Relaxed structures: CuBi with Fe on 6 of 12 Cu sites and Zn on 1 of 12 Bi sites

The cell and atoms relaxed within their starting symmetry. The learned potential PET-MAD chose the sites of any additives.

The crystal (Bi11Cu6Fe6Zn), relaxed in r2SCAN:
24
Lattice="6.6525 0.1076 0.0485 2.7994 9.0326 -0.1159 1.444 3.8678 8.991" pbc="T T T"
Cu 0.153 0.18 0.015
Bi 3.49 6.579 0.443
Cu 5.224 8.746 0.971
Cu 4.702 0.868 1.519
Cu 7.038 1.95 2.007
Zn 3.069 8.637 2.585
Bi 1.869 3.967 2.79
Bi 6.842 7.745 3.029
Cu 5.422 10.152 2.99
Bi 5.139 3.696 3.088
Fe 7.885 10.238 3.926
Fe 7.381 2.081 4.566
Fe 3.026 2.831 5.073
Bi 7.571 4.849 5.936
Bi 4.267 5.22 5.883
Bi 9.257 8.942 5.931
Bi 5.858 9.372 5.895
Fe 8.161 11.64 5.918
Fe 3.788 11.315 6.911
Cu 6.225 11.996 7.504
Fe 5.869 3.927 8.074
Bi 7.104 6.611 8.747
Bi 8.239 10.43 8.806
Bi 3.896 6.057 8.971
